Relaxed crystal structures

Mg2Ga2Te5 (P-3m1), relaxed in optB86b-vdW:
{"group": "P-3m1", "cell": {"a": 4.245, "c": 17.328}, "sites": [["Mg", "2d", "1/3", "2/3", 0.1004], ["Ga", "2d", "1/3", "2/3", 0.6666], ["Te", "1a", 0, 0, 0], ["Te", "2d", "1/3", "2/3", 0.4032], ["Te", "2d", "1/3", "2/3", 0.8144]]}

ScInTe3 (P3m1), relaxed in optB86b-vdW:
{"group": "P3m1", "cell": {"a": 4.281, "c": 10.442}, "sites": [["Te", "1a", 0, 0, 0], ["Sc", "1b", "1/3", "2/3", 0.1434], ["Te", "1c", "2/3", "1/3", 0.3025], ["In", "1c", "2/3", "1/3", 0.5678], ["Te", "1b", "1/3", "2/3", 0.7006]]}

AlGeTe (R-3m), relaxed in optB86b-vdW:
{"group": "R-3m", "cell": {"a": 4.077, "c": 35.467}, "sites": [["Al", "6c", 0, 0, 0.2479], ["Ge", "6c", 0, 0, 0.1784], ["Te", "6c", 0, 0, 0.3825]]}

BiGeTe3 (R-3), relaxed in optB86b-vdW:
{"group": "R-3", "cell": {"a": 7.394, "c": 21.229}, "sites": [["Bi", "6c", 0, 0, 0.3333], ["Ge", "6c", 0, 0, 0.0573], ["Te", "18f", 0.3374, -0.0002, 0.0957]]}
